Relaxed structures from a DFT study of one Au atom on free-standing monolayer h-BN with a single B vacancy whose 3 rim atoms are replaced by O

They can include metastable forms and reference structures, such as a clean host or a free molecule. Learned potentials proposed many of the starting structures, and made any amorphous part.

A slab (AuB35N33O3, net moment 1 μB), relaxed in r2SCAN+rVV10:
72
Lattice="14.9964 0 0 -7.4982 12.9873 0 0 0 14" pbc="T T F"
B 4.984 0.009 5.786
B 7.48 0.01 5.788
B 9.977 0.009 5.793
N 2.443 1.43 5.781
N 12.518 1.43 5.786
N 4.969 1.45 5.786
N 7.48 1.453 5.789
N 9.991 1.45 5.79
O -0.018 1.552 5.776
B -1.235 2.183 5.784
B 1.199 2.183 5.782
B 3.706 2.159 5.785
B 6.225 2.172 5.788
B 8.736 2.172 5.79
B 11.255 2.159 5.788
N -1.268 3.625 5.784
N 1.232 3.625 5.785
N 3.724 3.607 5.785
N 6.229 3.615 5.787
N 8.732 3.615 5.788
N 11.237 3.607 5.785
B -0.018 4.346 5.785
B 2.482 4.34 5.786
B 4.977 4.332 5.787
B 7.48 4.337 5.789
B 9.984 4.332 5.786
B 12.479 4.339 5.785
N -2.518 5.782 5.782
N -0.018 5.786 5.783
N 2.482 5.782 5.785
N 4.981 5.779 5.786
N 7.48 5.782 5.79
N 9.98 5.779 5.783
B -1.268 6.504 5.782
B 1.233 6.504 5.785
B 3.732 6.501 5.788
B 6.231 6.504 5.791
B 8.729 6.504 5.788
B 11.229 6.501 5.783
N -3.766 7.944 5.78
N -1.267 7.946 5.78
N 1.231 7.946 5.784
N 3.73 7.944 5.788
N 6.233 7.953 5.793
N 8.728 7.953 5.79
B -2.516 8.665 5.78
B -0.018 8.667 5.783
B 2.48 8.665 5.788
B 4.977 8.665 5.795
B 7.48 8.677 5.826
B 9.983 8.664 5.787
N -5.005 10.105 5.781
N -2.511 10.108 5.778
N -0.018 10.11 5.783
N 2.476 10.108 5.788
N 4.969 10.105 5.793
N 7.481 10.158 5.841
B -3.755 10.829 5.781
B -1.265 10.832 5.783
B 1.229 10.832 5.788
B 3.719 10.829 5.793
B -6.224 10.865 5.82
B 6.188 10.865 5.828
O -6.177 12.228 5.787
O 6.141 12.228 5.794
N -3.758 12.271 5.784
N -1.266 12.275 5.785
N 1.23 12.275 5.79
N 3.723 12.271 5.795
B -5.021 12.968 5.786
B 4.985 12.968 5.794
Au 7.473 10.172 8.224

A slab (AuB35N33O3, net moment 1 μB), relaxed in r2SCAN+rVV10:
72
Lattice="14.9964 0 0 -7.4982 12.9873 0 0 0 14" pbc="T T F"
N 2.459 1.421 5.849
N 12.534 1.421 5.849
O -0.001 1.544 5.828
N 7.497 10.146 5.849
O -6.163 12.216 5.83
O 6.16 12.216 5.829
B 5 0 5.876
B 7.497 0.001 5.884
B 9.994 0 5.876
N 4.986 1.442 5.872
N 7.497 1.444 5.879
N 10.008 1.442 5.872
B -1.223 2.177 5.852
B 1.22 2.177 5.852
B 3.724 2.151 5.866
B 6.242 2.164 5.877
B 8.752 2.164 5.877
B 11.27 2.151 5.866
N -1.251 3.616 5.868
N 1.249 3.616 5.868
N 3.741 3.599 5.873
N 6.245 3.607 5.876
N 8.748 3.607 5.876
N 11.253 3.599 5.872
B -2.502 4.332 5.877
B -0.001 4.338 5.876
B 2.499 4.332 5.877
B 4.994 4.325 5.877
B 7.497 4.329 5.877
B 10 4.325 5.877
N -2.502 5.773 5.885
N -0.001 5.777 5.887
N 2.499 5.773 5.885
N 4.998 5.772 5.879
N 7.497 5.774 5.875
N 9.995 5.772 5.879
B -1.252 6.495 5.89
B 1.249 6.495 5.89
B 3.749 6.493 5.884
B 6.249 6.499 5.877
B 8.745 6.499 5.877
B 11.245 6.493 5.884
N -3.75 7.935 5.885
N -1.251 7.937 5.893
N 1.248 7.937 5.893
N 3.748 7.935 5.885
N 6.251 7.947 5.872
N 8.742 7.947 5.872
B -4.999 8.656 5.876
B -2.5 8.657 5.889
B -0.001 8.658 5.894
B 2.497 8.657 5.889
B 4.996 8.656 5.876
B 7.497 8.686 5.865
N -4.993 10.097 5.867
N -2.497 10.099 5.886
N -0.001 10.101 5.893
N 2.494 10.099 5.886
N 4.99 10.097 5.867
B -6.225 10.841 5.852
B -3.743 10.819 5.875
B -1.249 10.823 5.889
B 1.247 10.823 5.889
B 3.74 10.819 5.875
B 6.223 10.841 5.852
N -3.743 12.262 5.868
N -1.25 12.266 5.885
N 1.247 12.266 5.885
N 3.74 12.262 5.867
B -5.003 12.957 5.852
B 5.001 12.957 5.852
Au 0.001 -0.001 8.172

A slab (AuB35N33O3, net moment 1 μB), relaxed in r2SCAN+rVV10:
72
Lattice="14.9964 0 0 -7.4982 12.9873 0 0 0 14" pbc="T T F"
Au 14.983 -0.001 5.825
B 4.99 -0.001 8.124
B 7.487 0 8.12
N 2.449 1.419 8.147
N 4.976 1.44 8.127
N 7.487 1.443 8.123
N 9.998 1.44 8.133
B 3.714 2.15 8.132
B 11.26 2.15 8.139
B 1.21 2.176 8.147
B 6.231 2.163 8.124
B 8.742 2.163 8.127
N -1.261 3.615 8.138
N 1.238 3.615 8.135
N 3.731 3.597 8.128
N 6.235 3.605 8.125
N 8.738 3.605 8.128
N 11.243 3.597 8.134
B -0.012 4.337 8.13
B 2.489 4.33 8.126
B 4.984 4.324 8.124
B 7.487 4.328 8.125
B 9.99 4.324 8.128
B 12.484 4.33 8.131
N -2.512 5.772 8.124
N -0.011 5.776 8.121
N 2.489 5.772 8.12
N 4.988 5.77 8.123
N 7.487 5.773 8.127
N 9.985 5.771 8.127
B -1.262 6.494 8.119
B 1.239 6.494 8.117
B 3.739 6.492 8.12
B 6.239 6.498 8.126
B 8.734 6.498 8.127
B 11.235 6.492 8.123
N -3.76 7.934 8.122
N -1.261 7.936 8.115
N 1.238 7.936 8.114
N 3.737 7.934 8.121
N 6.241 7.946 8.131
N 8.732 7.946 8.131
B -2.51 8.655 8.117
B -0.012 8.657 8.113
B 2.487 8.655 8.118
B 4.986 8.655 8.128
B 7.487 8.685 8.136
B 9.988 8.655 8.128
N -5.003 10.096 8.134
N -2.507 10.098 8.118
N -0.012 10.1 8.114
N 2.484 10.098 8.121
N 4.98 10.096 8.138
B -6.235 10.839 8.147
B -3.753 10.817 8.126
B -1.259 10.822 8.116
B 1.236 10.822 8.117
B 3.73 10.817 8.131
N -3.753 12.261 8.132
N -1.26 12.265 8.119
N 1.237 12.265 8.121
N 3.73 12.261 8.139
B -5.014 12.956 8.145
B 2.485 12.986 8.13
N 12.524 1.419 8.155
O -0.011 1.542 8.171
B -1.233 2.176 8.152
N 7.487 10.145 8.151
B 6.212 10.84 8.151
O -6.173 12.215 8.165
O 6.15 12.214 8.175
B 4.991 12.956 8.153

A slab (AuB35N33O3, net moment 1 μB), relaxed in r2SCAN+rVV10:
72
Lattice="14.9964 0 0 -7.4982 12.9873 0 0 0 14" pbc="T T F"
Au 12.577 1.396 5.777
N 2.49 1.403 8.215
N 5.016 1.424 8.21
N 7.525 1.427 8.207
N 10.034 1.424 8.203
N 12.567 1.402 8.16
O 0.033 1.527 8.213
B 3.753 2.133 8.211
B 6.27 2.147 8.207
B 8.778 2.147 8.203
B 11.284 2.143 8.17
B -1.171 2.168 8.177
B 1.252 2.158 8.211
N -1.22 3.603 8.21
N 1.28 3.6 8.209
N 3.771 3.581 8.209
N 6.275 3.59 8.207
N 8.777 3.59 8.203
N 11.281 3.585 8.204
B -2.471 4.317 8.204
B 0.032 4.324 8.209
B 2.53 4.315 8.208
B 5.023 4.308 8.207
B 7.525 4.313 8.205
B 10.027 4.311 8.204
N -2.472 5.757 8.208
N 0.029 5.761 8.211
N 2.529 5.756 8.209
N 5.028 5.755 8.208
N 7.526 5.757 8.207
N 10.024 5.756 8.208
B -3.722 6.477 8.207
B -1.222 6.479 8.208
B 1.28 6.479 8.209
B 3.779 6.476 8.208
B 6.279 6.482 8.207
B 8.774 6.483 8.208
N -3.721 7.918 8.208
N -1.221 7.92 8.208
N 1.278 7.92 8.209
N 3.777 7.918 8.208
N 6.281 7.93 8.21
N 8.772 7.931 8.21
B -4.969 8.64 8.209
B -2.47 8.64 8.207
B 0.028 8.641 8.208
B 2.527 8.638 8.208
B 5.026 8.638 8.208
B 7.527 8.67 8.211
N -4.963 10.08 8.211
N -2.467 10.082 8.208
N 0.028 10.084 8.208
N 2.523 10.08 8.21
N 5.02 10.078 8.208
N 7.527 10.129 8.215
B -6.196 10.83 8.215
B -3.714 10.802 8.21
B -1.22 10.806 8.207
B 1.276 10.805 8.208
B 3.769 10.797 8.208
B 6.254 10.823 8.21
O -6.134 12.199 8.223
N -3.714 12.244 8.211
N -1.22 12.249 8.208
N 1.276 12.249 8.207
N 3.768 12.241 8.209
O 6.192 12.195 8.212
B -4.979 12.937 8.215
B 5.035 12.916 8.176
B -2.47 12.97 8.209
B 0.027 12.971 8.206
B 2.524 12.968 8.203

A slab (B35N33O3), relaxed in r2SCAN+rVV10:
71
Lattice="14.9964 0 0 -7.4982 12.9873 0 0 0 14" pbc="T T F"
B 4.982 0.008 7.012
B 7.48 0.01 7.018
B 9.978 0.008 7.011
N 2.442 1.429 7.005
N 12.519 1.429 7.003
N 4.969 1.45 7.013
N 7.48 1.453 7.016
N 9.992 1.45 7.012
O -0.018 1.552 7.008
B -1.235 2.182 7.009
B 1.199 2.182 7.009
B 3.705 2.158 7.01
B 6.225 2.172 7.014
B 8.736 2.172 7.014
B 11.256 2.158 7.009
N -1.268 3.625 7.016
N 1.232 3.625 7.016
N 3.724 3.607 7.013
N 6.229 3.615 7.011
N 8.732 3.615 7.011
N 11.237 3.607 7.012
B -0.018 4.346 7.019
B 2.482 4.34 7.015
B 4.977 4.333 7.01
B 7.48 4.338 7.008
B 9.984 4.333 7.01
B 12.479 4.34 7.015
N -2.518 5.782 7.017
N -0.018 5.786 7.023
N 2.483 5.782 7.017
N 4.982 5.78 7.006
N 7.48 5.783 7
N 9.979 5.78 7.006
B -1.269 6.504 7.021
B 1.233 6.504 7.021
B 3.732 6.502 7.009
B 6.233 6.508 6.998
B 8.728 6.508 6.998
B 11.229 6.502 7.01
N -3.767 7.944 7.006
N -1.267 7.946 7.021
N 1.232 7.946 7.021
N 3.731 7.944 7.006
N 6.235 7.957 6.99
N 8.726 7.957 6.99
B -2.517 8.665 7.013
B -0.018 8.667 7.021
B 2.481 8.665 7.012
B 4.98 8.666 6.994
B 7.48 8.697 6.984
B 9.981 8.666 6.995
N -5.009 10.106 6.991
N -2.513 10.108 7.012
N -0.018 10.11 7.021
N 2.477 10.108 7.011
N 4.974 10.106 6.989
N 7.48 10.156 6.977
B -3.76 10.827 7.001
B -1.266 10.832 7.017
B 1.23 10.832 7.017
B 3.724 10.827 7
B -6.242 10.855 6.982
B 6.207 10.856 6.98
O -6.18 12.224 6.981
O 6.144 12.224 6.978
N -3.76 12.27 7.003
N -1.266 12.275 7.017
N 1.231 12.275 7.017
N 3.724 12.27 7.001
B -5.026 12.963 6.996
B 4.99 12.963 6.994
